Relaxed structures from a DFT study of these cases:
- methoxo(methyl)bis(methylcyclopentadienyl)hafnium adsorbed on a full inhibitor layer of acetylacetone (enol) (bound by Hacac + OH* → C5H7O2* + H2O; 3.3 per nm²) on amorphous HfO2 with 6.7 OH per nm²
- the reaction [C5H7O2]* + Hf(MeCp)2Me(OMe) → Me* + [C5H7O2]Hf(MeCp)2(OMe)* (Hf(MeCp)2Me(OMe) = methoxo(methyl)bis(methylcyclopentadienyl)hafnium) at a full inhibitor layer of acetylacetone (enol) (bound by Hacac + OH* → C5H7O2* + H2O; 3.3 per nm²) on amorphous HfO2 with 6.7 OH per nm²
- the reaction O-H* + Hf(MeCp)2Me(OMe) → O-Hf(MeCp)2(OMe)* + CH4 (Hf(MeCp)2Me(OMe) = methoxo(methyl)bis(methylcyclopentadienyl)hafnium) at a full inhibitor layer of acetylacetone (enol) (bound by Hacac + OH* → C5H7O2* + H2O; 3.3 per nm²) on amorphous HfO2 with 6.7 OH per nm²
- the reaction O-H* + Hf(MeCp)2Me(OMe) → O-Hf(MeCp)2Me* + MeOH (Hf(MeCp)2Me(OMe) = methoxo(methyl)bis(methylcyclopentadienyl)hafnium) at a full inhibitor layer of acetylacetone (enol) (bound by Hacac + OH* → C5H7O2* + H2O; 3.3 per nm²) on amorphous HfO2 with 6.7 OH per nm²
- methoxo(methyl)bis(methylcyclopentadienyl)hafnium adsorbed on a full inhibitor layer of acetylacetone (enol) (bound by Hacac + OH* → C5H7O2* + H2O; 3.3 per nm²), less one molecule per cell, on amorphous HfO2 with 6.7 OH per nm²
- the reaction O-H* + Hf(MeCp)2Me(OMe) → O-Hf(MeCp)2(OMe)* + CH4 (Hf(MeCp)2Me(OMe) = methoxo(methyl)bis(methylcyclopentadienyl)hafnium) at a full inhibitor layer of acetylacetone (enol) (bound by Hacac + OH* → C5H7O2* + H2O; 3.3 per nm²), less one molecule per cell, on amorphous HfO2 with 6.7 OH per nm²
- the reaction O-H* + Hf(MeCp)2Me(OMe) → O-Hf(MeCp)2Me* + MeOH (Hf(MeCp)2Me(OMe) = methoxo(methyl)bis(methylcyclopentadienyl)hafnium) at a full inhibitor layer of acetylacetone (enol) (bound by Hacac + OH* → C5H7O2* + H2O; 3.3 per nm²), less one molecule per cell, on amorphous HfO2 with 6.7 OH per nm²
- the reaction [C5H7O2]* + Hf(MeCp)2Me(OMe) → Me* + [C5H7O2]Hf(MeCp)2(OMe)* (Hf(MeCp)2Me(OMe) = methoxo(methyl)bis(methylcyclopentadienyl)hafnium) at a full inhibitor layer of acetylacetone (enol) (bound by Hacac + OH* → C5H7O2* + H2O; 3.3 per nm²), less one molecule per cell, on amorphous HfO2 with 6.7 OH per nm²

They can include metastable forms and reference structures, such as a clean host or a free molecule. Learned potentials proposed many of the starting structures, and made any amorphous part.

A slab (C34H58Hf29O68), relaxed in r2SCAN+rVV10 with the first 49 atoms held:
189
Lattice="11.0452 0 0 -0.3012 10.8186 0 0 0 35" pbc="T T F"
H 3.936 6.808 6
O 4.147 7.473 6.655
H 0.503 1.544 7.021
H 2.618 3.776 7.005
O 1.034 0.885 7.479
O 1.971 3.436 7.627
H 6.892 8.544 7.691
O 1.544 9.102 7.869
O 9.528 8.735 8.066
Hf 3.057 7.979 8.209
H 4.377 10.627 8.22
O 2.018 6.307 8.3
O 4.565 9.685 8.311
O 6.901 8.257 8.61
Hf -0.088 9.996 8.559
O 10.165 4.413 8.75
Hf 2.333 1.742 8.914
O 4.261 1.958 8.916
Hf 1.026 4.792 8.981
H 6.879 6.044 8.958
O 9.872 0.572 9.287
O 6.962 5.309 9.578
O 7.571 2.533 9.751
Hf 8.725 8.243 9.782
O 1.72 0.124 9.932
Hf 5.617 9.168 10.042
O 1.548 3.061 10.13
Hf 8.717 4.309 10.109
O 3.958 7.954 10.117
Hf 5.618 2.347 10.356
O 9.403 6.454 10.389
O 10.53 9.066 10.431
O 5.564 0.263 10.567
Hf 8.797 1.012 10.78
O 7.66 9.826 10.836
O 0.983 5.385 10.872
O 5.046 4.194 10.951
O 6.887 7.56 10.973
O 9.74 2.813 11.216
Hf 6.206 5.764 11.69
O 1.466 8.172 11.661
Hf 0.733 10.249 11.7
Hf -0.152 6.857 11.828
Hf 0.517 3.438 11.92
O 7.726 4.499 11.956
O 4.279 2.079 12.061
O 6.846 1.814 12.203
Hf 3.387 7.977 12.179
O 5.192 9.052 12.168
O 9.988 0.181 12.237
O 1.02 1.501 12.361
O 4.183 6.153 12.37
O 10.278 5.049 12.574
O 2.796 10.192 12.605
Hf 5.178 0.313 12.689
Hf 4.036 3.958 12.789
O 9.398 8.116 12.777
Hf 7.347 8.695 12.787
O 2.042 4.138 13.15
O 6.779 6.867 13.497
Hf 7.409 3.175 13.605
O 5.778 4.327 13.607
O 6.667 10.449 13.592
O 0.441 9.908 13.707
O 0.406 6.864 13.893
Hf 10.732 1.07 13.966
O -0.071 3.152 14.156
O 8.818 1.75 14.303
O 3.006 8.12 14.276
Hf 10.245 5.132 14.549
O 4.381 0.216 14.637
O 3.779 2.818 14.569
O 8.283 4.752 14.717
Hf 10.112 8.597 14.697
Hf 2.224 10.128 14.701
O 7.935 8.697 14.878
Hf 1.86 3.339 15.033
O 1.501 1.237 15.083
O 6.509 1.859 15.155
H 4.962 6.666 15.243
Hf 7.902 0.183 15.293
O 3.218 5.314 15.308
O 9.618 10.5 15.324
Hf 7.498 6.644 15.437
Hf 1.841 6.859 15.373
O 9.561 6.814 15.569
O 0.77 4.982 15.824
O 0.954 8.662 15.846
Hf 4.712 1.769 15.966
O 5.461 6.494 16.06
O 6.072 10.282 16.617
H 6.378 3.986 16.734
O 3.165 0.203 16.846
O 5.44 3.708 16.753
O 2.971 3.149 16.898
Hf 4.062 5.135 17.087
O 7.553 5.174 17.083
H 0.485 0.318 17.345
O 2.742 6.855 17.304
O 8.552 0.854 17.353
O 7.876 7.792 17.357
H 4.037 9.236 17.63
H 0.85 9.585 17.701
H 2.575 2.955 17.758
C 2.515 0.366 17.949
H 5.256 8.016 17.931
C 6.008 9.957 17.854
H 2.581 7.453 18.034
O 5.125 1.575 18.123
H 8.791 3.038 18.071
C 8.278 5.08 18.119
C 0.849 10.62 18.05
C 8.742 7.458 18.219
C 4.922 9.014 18.221
H 9.621 9.397 18.222
C 8.251 0.466 18.522
C 9.003 6.149 18.628
C 8.328 3.745 18.764
O 5.269 5.894 18.759
C 6.892 10.425 18.819
H 7.311 3.377 18.931
O 2.947 4.587 18.925
C 9.515 8.55 18.896
C 3.047 1.027 19.058
C 4.36 1.52 19.122
H 0.456 10.701 19.061
H 10.499 8.19 19.2
H 9.966 1.5 19.311
H 4.696 9.029 19.289
H 9.708 5.978 19.43
C 9.108 0.938 19.674
H 8.884 3.765 19.701
H 8.982 8.889 19.788
H 6.738 10.128 19.849
H 2.44 1.078 19.948
C 5.08 6.146 19.986
C 2.933 4.977 20.134
H 6.598 7.636 20.093
H 9.449 0.085 20.262
H 8.522 1.571 20.345
H 5.124 3.082 20.337
C 4.916 2.011 20.426
H 0.857 4.662 20.466
H 5.871 1.511 20.606
C 3.922 5.79 20.694
C 6.209 6.822 20.707
H 7.028 6.106 20.819
C 1.803 4.464 20.978
H 1.895 3.377 21.066
H 0.438 0.726 21.194
H 0.944 7.737 21.16
H 4.242 1.842 21.265
H 9.241 7.302 21.456
H 2.447 10.22 21.557
H 3.845 6.051 21.74
H 5.916 7.185 21.692
H 1.785 4.907 21.972
H 9.494 5.661 22.036
H 7.733 9.209 21.962
C 0.999 0.663 22.115
C 0.876 7.599 22.231
C 9.477 6.713 22.341
C 1.909 10.773 22.312
H 8.089 0.079 22.506
H 9.76 2.022 22.728
C 8.032 9.866 22.788
C 10.786 7.111 22.934
H 2.924 8.135 22.932
H 8.665 6.836 23.06
O 9.382 9.728 23.072
C 1.931 7.783 23.165
C 0.615 1.256 23.341
C 10.456 2.11 23.564
Hf 0.168 9.537 23.622
C 2.581 0.109 23.668
H 10.738 3.165 23.653
H 7.428 9.601 23.664
H 3.149 10.5 24.144
C 1.594 0.9 24.299
C 0.081 7.074 24.299
C 1.434 7.487 24.445
H 9.926 1.834 24.477
H 10.463 6.789 25.102
H 1.585 1.186 25.339
H 1.972 7.568 25.376
C 10.766 9.745 25.822
H 10.288 10.709 26.026
H 10.067 8.966 26.141
H 0.596 9.678 26.476

A slab (C34H58Hf29O68), relaxed in r2SCAN+rVV10 with the first 49 atoms held:
189
Lattice="11.0452 0 0 -0.3012 10.8186 0 0 0 35" pbc="T T F"
H 3.936 6.808 6
O 4.147 7.473 6.655
H 0.503 1.544 7.021
H 2.618 3.776 7.005
O 1.034 0.885 7.479
O 1.971 3.436 7.627
H 6.892 8.544 7.691
O 1.544 9.102 7.869
O 9.528 8.735 8.066
Hf 3.057 7.979 8.209
H 4.377 10.627 8.22
O 2.018 6.307 8.3
O 4.565 9.685 8.311
O 6.901 8.257 8.61
Hf -0.088 9.996 8.559
O 10.165 4.413 8.75
Hf 2.333 1.742 8.914
O 4.261 1.958 8.916
Hf 1.026 4.792 8.981
H 6.879 6.044 8.958
O 9.872 0.572 9.287
O 6.962 5.309 9.578
O 7.571 2.533 9.751
Hf 8.725 8.243 9.782
O 1.72 0.124 9.932
Hf 5.617 9.168 10.042
O 1.548 3.061 10.13
Hf 8.717 4.309 10.109
O 3.958 7.954 10.117
Hf 5.618 2.347 10.356
O 9.403 6.454 10.389
O 10.53 9.066 10.431
O 5.564 0.263 10.567
Hf 8.797 1.012 10.78
O 7.66 9.826 10.836
O 0.983 5.385 10.872
O 5.046 4.194 10.951
O 6.887 7.56 10.973
O 9.74 2.813 11.216
Hf 6.206 5.764 11.69
O 1.466 8.172 11.661
Hf 0.733 10.249 11.7
Hf -0.152 6.857 11.828
Hf 0.517 3.438 11.92
O 7.726 4.499 11.956
O 4.279 2.079 12.061
O 6.846 1.814 12.203
Hf 3.387 7.977 12.179
O 5.192 9.052 12.168
O 9.986 0.18 12.237
O 1.018 1.5 12.358
O 4.183 6.153 12.369
O 10.279 5.05 12.577
O 2.796 10.192 12.605
Hf 5.179 0.314 12.689
Hf 4.038 3.957 12.79
O 9.399 8.114 12.777
Hf 7.347 8.695 12.786
O 2.045 4.136 13.148
O 6.78 6.866 13.496
Hf 7.409 3.176 13.604
O 5.779 4.329 13.608
O 6.667 10.45 13.591
O 0.44 9.906 13.707
O 0.407 6.865 13.897
Hf 10.731 1.07 13.962
O -0.07 3.154 14.155
O 8.818 1.753 14.3
O 3.003 8.121 14.277
O 4.382 0.215 14.636
O 3.784 2.816 14.569
Hf 10.247 5.133 14.553
O 8.283 4.756 14.718
Hf 10.11 8.597 14.697
Hf 2.225 10.13 14.7
O 7.937 8.695 14.873
Hf 1.863 3.339 15.03
O 1.502 1.24 15.07
O 6.508 1.862 15.152
H 4.965 6.652 15.232
Hf 7.902 0.19 15.291
O 3.218 5.314 15.306
O 9.616 10.502 15.324
Hf 7.498 6.637 15.435
Hf 1.842 6.862 15.379
O 9.564 6.814 15.579
O 0.773 4.981 15.826
O 0.953 8.665 15.853
Hf 4.713 1.764 15.97
O 5.461 6.487 16.052
O 6.069 10.301 16.616
H 6.38 3.977 16.73
O 3.158 0.21 16.838
O 5.442 3.697 16.762
O 2.974 3.138 16.889
Hf 4.068 5.133 17.081
O 7.543 5.164 17.093
H 0.5 0.521 17.226
O 2.743 6.849 17.309
O 7.859 7.787 17.338
O 8.546 0.872 17.353
H 4.035 9.259 17.617
H 0.717 9.738 17.592
H 2.579 2.967 17.754
C 6.013 9.957 17.849
C 2.487 0.396 17.926
H 5.24 8.026 17.918
C 0.779 10.765 17.958
O 5.109 1.561 18.141
H 2.574 7.421 18.058
H 9.563 9.41 18.113
H 8.663 3.056 18.218
C 8.162 5.095 18.199
C 8.711 7.457 18.213
C 4.915 9.027 18.211
C 8.259 0.46 18.517
C 8.861 6.169 18.732
H 10.661 8.133 18.684
C 9.639 8.518 18.727
O 5.254 5.914 18.769
C 6.916 10.398 18.81
H 0.64 0.06 18.946
C 8.15 3.768 18.868
O 2.962 4.561 18.9
H 7.121 3.407 18.953
C 3.031 0.991 19.066
C 4.346 1.478 19.139
H 9.926 1.562 19.326
H 4.682 9.039 19.277
H 9.528 6.009 19.57
C 9.112 0.931 19.672
H 8.629 3.795 19.846
H 9.425 8.773 19.767
H 6.776 10.081 19.837
H 2.413 1.035 19.952
C 5.01 6.215 19.976
H 6.586 7.649 20.046
C 2.894 4.993 20.094
H 9.525 0.071 20.203
H 1.165 9.372 20.239
H 8.504 1.489 20.388
H 5.094 3.026 20.382
H 0.809 4.748 20.391
C 4.9 1.951 20.452
H 5.859 1.458 20.625
C 3.837 5.851 20.657
C 6.086 6.955 20.719
H 1.778 3.382 20.916
C 1.74 4.474 20.897
H 6.841 6.236 21.05
C 1.448 8.874 21.154
H 0.512 0.923 21.312
H 4.224 1.766 21.287
H -0.113 7.315 21.388
H 5.69 7.475 21.592
H 3.702 6.179 21.678
C 0.779 7.796 21.758
H 8.878 8.892 21.818
H 3.276 9.993 21.766
H 1.732 4.858 21.914
C 2.569 9.2 21.964
H 2.02 1.138 22.204
C 0.96 0.883 22.31
H 9.23 0.61 22.691
C 9.128 9.216 22.818
H 0.495 1.682 22.899
C 1.468 7.477 22.961
C 2.607 8.319 23.061
C 9.143 10.552 23.282
Hf 0.489 9.719 23.371
H 1.209 6.688 23.654
H 9.569 7.302 23.871
H 4.428 7.556 23.884
C 9.486 8.378 23.9
C 3.644 8.278 24.132
H 4.116 9.252 24.259
C 9.499 10.551 24.652
O 1.491 10.26 24.927
C 9.711 9.202 25.027
H 10.475 1.735 25.053
H 3.215 7.982 25.09
C 9.914 0.931 25.536
H 8.926 1.325 25.785
H 10.019 8.867 26.007
C 1.8 10.547 26.247
H 2.108 0.812 26.414
H 10.418 0.685 26.47
H 2.792 10.16 26.509
H 1.071 10.103 26.938

A slab (C34H58Hf29O68), relaxed in r2SCAN+rVV10 with the first 49 atoms held:
189
Lattice="11.0452 0 0 -0.3012 10.8186 0 0 0 35" pbc="T T F"
H 3.936 6.808 6
O 4.147 7.473 6.655
H 0.503 1.544 7.021
H 2.618 3.776 7.005
O 1.034 0.885 7.479
O 1.971 3.436 7.627
H 6.892 8.544 7.691
O 1.544 9.102 7.869
O 9.528 8.735 8.066
Hf 3.057 7.979 8.209
H 4.377 10.627 8.22
O 2.018 6.307 8.3
O 4.565 9.685 8.311
O 6.901 8.257 8.61
Hf -0.088 9.996 8.559
O 10.165 4.413 8.75
Hf 2.333 1.742 8.914
O 4.261 1.958 8.916
Hf 1.026 4.792 8.981
H 6.879 6.044 8.958
O 9.872 0.572 9.287
O 6.962 5.309 9.578
O 7.571 2.533 9.751
Hf 8.725 8.243 9.782
O 1.72 0.124 9.932
Hf 5.617 9.168 10.042
O 1.548 3.061 10.13
Hf 8.717 4.309 10.109
O 3.958 7.954 10.117
Hf 5.618 2.347 10.356
O 9.403 6.454 10.389
O 10.53 9.066 10.431
O 5.564 0.263 10.567
Hf 8.797 1.012 10.78
O 7.66 9.826 10.836
O 0.983 5.385 10.872
O 5.046 4.194 10.951
O 6.887 7.56 10.973
O 9.74 2.813 11.216
Hf 6.206 5.764 11.69
O 1.466 8.172 11.661
Hf 0.733 10.249 11.7
Hf -0.152 6.857 11.828
Hf 0.517 3.438 11.92
O 7.726 4.499 11.956
O 4.279 2.079 12.061
O 6.846 1.814 12.203
Hf 3.387 7.977 12.179
O 5.192 9.052 12.168
O 9.987 0.181 12.237
O 1.019 1.501 12.361
O 4.183 6.152 12.369
O 10.28 5.048 12.577
O 2.795 10.193 12.606
Hf 5.178 0.313 12.69
Hf 4.037 3.957 12.791
O 9.398 8.114 12.775
Hf 7.347 8.695 12.785
O 2.043 4.136 13.151
O 6.777 6.867 13.494
Hf 7.409 3.175 13.604
O 5.778 4.327 13.609
O 6.666 10.45 13.591
O 0.439 9.907 13.705
O 0.406 6.864 13.895
Hf 10.733 1.07 13.965
O -0.07 3.152 14.16
O 8.819 1.751 14.297
O 3.007 8.118 14.274
O 4.382 0.212 14.641
O 3.781 2.815 14.571
Hf 10.248 5.134 14.553
O 8.285 4.754 14.715
Hf 10.11 8.595 14.695
Hf 2.222 10.128 14.7
O 7.936 8.696 14.872
Hf 1.861 3.338 15.035
O 1.502 1.235 15.08
O 6.508 1.862 15.152
H 4.959 6.676 15.242
Hf 7.905 0.188 15.289
O 3.218 5.313 15.307
O 9.618 10.499 15.323
Hf 7.495 6.636 15.432
Hf 1.844 6.862 15.377
O 9.562 6.814 15.579
O 0.774 4.983 15.827
O 0.954 8.665 15.844
Hf 4.713 1.766 15.969
O 5.46 6.495 16.055
O 6.088 10.312 16.635
H 6.372 3.991 16.728
O 3.158 0.197 16.849
O 5.436 3.702 16.757
O 2.971 3.14 16.899
Hf 4.065 5.137 17.082
O 7.532 5.157 17.079
H 0.487 0.338 17.302
O 8.575 0.887 17.335
O 2.76 6.876 17.297
O 7.84 7.779 17.333
H 4.057 9.307 17.692
H 0.818 9.6 17.695
H 2.566 2.958 17.757
C 2.502 0.357 17.947
H 5.259 8.056 17.92
C 6.047 9.983 17.873
H 2.601 7.463 18.037
C 0.825 10.64 18.029
O 5.107 1.569 18.136
H 9.592 9.371 18.115
H 8.552 3.031 18.225
C 8.14 5.087 18.19
C 8.682 7.448 18.218
C 4.954 9.051 18.251
C 8.303 0.491 18.506
C 8.849 6.156 18.718
O 5.263 5.896 18.776
C 9.554 8.522 18.792
C 6.953 10.442 18.822
C 8.089 3.772 18.878
O 2.926 4.616 18.892
H 10.558 8.122 18.944
H 7.047 3.463 18.996
H 0.412 10.749 19.03
C 3.039 0.99 19.071
C 4.348 1.495 19.137
H 9.969 1.622 19.266
H 4.757 9.041 19.323
C 9.181 0.971 19.639
H 9.495 5.999 19.572
H 8.593 3.792 19.844
H 9.169 8.859 19.758
H 6.821 10.139 19.853
H 2.426 1.015 19.96
C 2.805 5.166 20.035
C 4.988 6.262 19.958
H 6.632 7.617 20.072
H 9.631 0.121 20.156
H 0.702 5.223 20.255
H 8.584 1.509 20.378
C 4.902 1.994 20.44
H 4.985 3.085 20.384
H 5.911 1.597 20.569
C 3.755 6.023 20.587
H 0.445 9.091 20.643
C 6.083 6.943 20.729
H 1.441 3.728 20.804
C 1.562 4.814 20.794
H 6.795 6.184 21.069
H 4.281 1.736 21.297
H 2.851 9.982 21.398
C 0.987 8.775 21.522
H 3.584 6.421 21.578
H 9.642 7.436 21.632
H 5.696 7.474 21.599
H 1.572 5.201 21.811
H 2.018 1.645 21.878
H 10.36 2.166 21.922
C 2.253 9.257 21.931
H 8.377 9.401 21.851
H 10.434 6.018 22.31
C 10.275 7.09 22.45
C 0.53 7.83 22.475
H 8.251 0.135 22.592
C 8.454 9.995 22.771
C 1.821 1.484 22.927
C 10.458 2.451 22.971
H 10.525 3.542 23.014
C 2.585 8.617 23.147
O 9.774 10.188 23.147
H 9.72 7.22 23.382
H 9.547 2.152 23.49
C 1.524 7.74 23.478
C 0.618 1.829 23.594
H 7.906 9.463 23.559
Hf 0.591 10.097 23.625
H 3.745 0.64 23.688
H 3.482 8.773 23.728
C 2.739 0.977 23.888
H 1.474 7.115 24.357
C 0.773 1.466 24.944
C 2.082 0.945 25.13
H 10.671 8.277 25.559
H 0.014 1.554 25.708
C 0.214 9.196 25.655
H 2.49 0.581 26.06
H 1.116 8.939 26.219
H 10.679 9.889 26.272

A slab (C34H58Hf29O68), relaxed in r2SCAN+rVV10 with the first 49 atoms held:
189
Lattice="11.0452 0 0 -0.3012 10.8186 0 0 0 35" pbc="T T F"
H 3.936 6.808 6
O 4.147 7.473 6.655
H 0.503 1.544 7.021
H 2.618 3.776 7.005
O 1.034 0.885 7.479
O 1.971 3.436 7.627
H 6.892 8.544 7.691
O 1.544 9.102 7.869
O 9.528 8.735 8.066
Hf 3.057 7.979 8.209
H 4.377 10.627 8.22
O 2.018 6.307 8.3
O 4.565 9.685 8.311
O 6.901 8.257 8.61
Hf -0.088 9.996 8.559
O 10.165 4.413 8.75
Hf 2.333 1.742 8.914
O 4.261 1.958 8.916
Hf 1.026 4.792 8.981
H 6.879 6.044 8.958
O 9.872 0.572 9.287
O 6.962 5.309 9.578
O 7.571 2.533 9.751
Hf 8.725 8.243 9.782
O 1.72 0.124 9.932
Hf 5.617 9.168 10.042
O 1.548 3.061 10.13
Hf 8.717 4.309 10.109
O 3.958 7.954 10.117
Hf 5.618 2.347 10.356
O 9.403 6.454 10.389
O 10.53 9.066 10.431
O 5.564 0.263 10.567
Hf 8.797 1.012 10.78
O 7.66 9.826 10.836
O 0.983 5.385 10.872
O 5.046 4.194 10.951
O 6.887 7.56 10.973
O 9.74 2.813 11.216
Hf 6.206 5.764 11.69
O 1.466 8.172 11.661
Hf 0.733 10.249 11.7
Hf -0.152 6.857 11.828
Hf 0.517 3.438 11.92
O 7.726 4.499 11.956
O 4.279 2.079 12.061
O 6.846 1.814 12.203
Hf 3.387 7.977 12.179
O 5.192 9.052 12.168
O 10 0.162 12.212
O 1.03 1.488 12.352
O 4.147 6.144 12.365
O 2.816 10.168 12.616
Hf 5.208 0.325 12.679
Hf 4.008 3.955 12.733
O 10.321 5.056 12.661
O 9.381 8.111 12.77
Hf 7.341 8.695 12.785
O 2.054 4.12 13.139
O 6.725 6.881 13.446
Hf 7.395 3.224 13.606
O 5.745 4.381 13.605
O 6.673 10.445 13.61
O 0.452 9.87 13.704
Hf 10.717 1.046 13.928
O 0.41 6.916 13.936
O 8.82 1.811 14.191
O -0.04 3.113 14.167
O 3.113 8.095 14.327
O 4.375 0.383 14.575
O 3.786 2.993 14.582
O 8.274 4.839 14.629
Hf 10.343 5.116 14.682
Hf 10.108 8.573 14.686
Hf 2.269 10.175 14.687
O 7.947 8.599 14.898
O 1.506 1.118 15.023
Hf 1.861 3.169 15.046
O 6.492 1.992 15.171
Hf 7.899 0.34 15.255
Hf 7.535 6.604 15.324
O 9.562 10.507 15.265
Hf 1.901 7.01 15.48
H 4.924 7.068 15.512
O 1.202 5.038 15.629
O 9.602 6.827 15.652
H 5.259 4.385 15.797
O 0.962 8.681 15.892
Hf 4.668 1.855 16.019
O 5.554 6.648 16.115
O 9.828 4.183 16.599
O 6.231 10.266 16.592
O 3.357 0.02 16.737
O 5.043 4.025 16.674
O 2.718 2.616 16.87
O 2.996 6.59 17.118
O 8.555 1.203 17.159
H 0.819 0.563 17.349
O 7.608 6.243 17.44
H 2.879 3.227 17.612
H 0.794 9.703 17.691
C 10.06 4.358 17.818
C 6.452 9.868 17.79
C 2.794 0.153 17.905
H 0.468 2.785 17.901
Hf 4.601 5.71 17.913
H 4.534 8.943 17.862
O 5.372 1.564 18.026
H 5.955 7.892 18.024
C 1.041 10.706 18.034
H 0.332 7.452 18.123
C 8.513 0.675 18.304
H 1.072 4.399 18.263
C 5.516 8.848 18.323
C 0.226 3.718 18.408
C 8.319 6.093 18.495
C 7.474 10.34 18.604
C 9.335 5.175 18.706
H 2.402 7.381 18.683
O 3.425 4.179 18.882
C 3.522 0.513 19.023
C 4.823 1.027 19.04
H 1.011 0.043 19.058
O 6.08 4.773 19.227
C 0.513 7.579 19.192
H 10.314 1.283 19.262
H 8.305 8.049 19.271
C 9.238 1.37 19.415
H 8.992 2.431 19.368
O 1.905 7.775 19.441
H 5.45 8.845 19.406
H 0.108 3.547 19.473
H -0.04 8.455 19.532
C 8.036 7.048 19.616
H 7.513 9.972 19.618
H 9.727 5.181 19.714
O 4.198 6.641 19.662
H 0.153 6.697 19.717
H 1.922 2.324 19.795
H 6.974 7.054 19.863
H 3.039 0.371 19.974
C 3.553 3.665 20.058
C 5.603 0.954 20.317
H 6.461 1.619 20.282
H 8.984 0.967 20.395
C 5.926 4.26 20.368
H 8.609 6.822 20.513
H 5.654 10.751 20.46
C 2.395 2.884 20.596
H 7.979 3.774 20.648
H 3.732 9.476 20.654
C 4.694 3.785 20.837
H 1.061 9.775 20.858
H 1.652 3.566 21.009
H 4.97 1.167 21.175
C 7.135 4.118 21.244
Hf 3.277 7.173 21.31
H 2.698 2.196 21.385
H 0.699 5.276 21.417
H 10.421 7.896 21.549
H 7.402 5.101 21.639
H 5.946 8.024 21.63
C 3.173 9.468 21.597
C 1.813 9.983 21.605
H 4.684 3.306 21.806
H 6.961 3.445 22.082
C 1.315 5.801 22.135
H 5.782 6.371 22.213
C 5.317 7.364 22.242
H 10.928 0.492 22.388
H 2.984 4.376 22.572
C 10.731 7.771 22.586
C 2.513 5.326 22.737
C 0.981 7.043 22.73
C 1.62 10.745 22.733
C 3.796 10.039 22.773
H 10.787 8.757 23.04
H 9.94 7.208 23.091
H 4.83 9.902 23.054
C 0.655 0.595 23.154
H 0.807 1.665 23.332
H 5.373 7.717 23.273
C 2.862 10.778 23.456
C 2.005 7.357 23.648
C 2.938 6.301 23.667
H 0.256 0.18 24.086
H 2.069 8.275 24.213
H 3.823 6.243 24.28
H 3.318 0.468 24.4
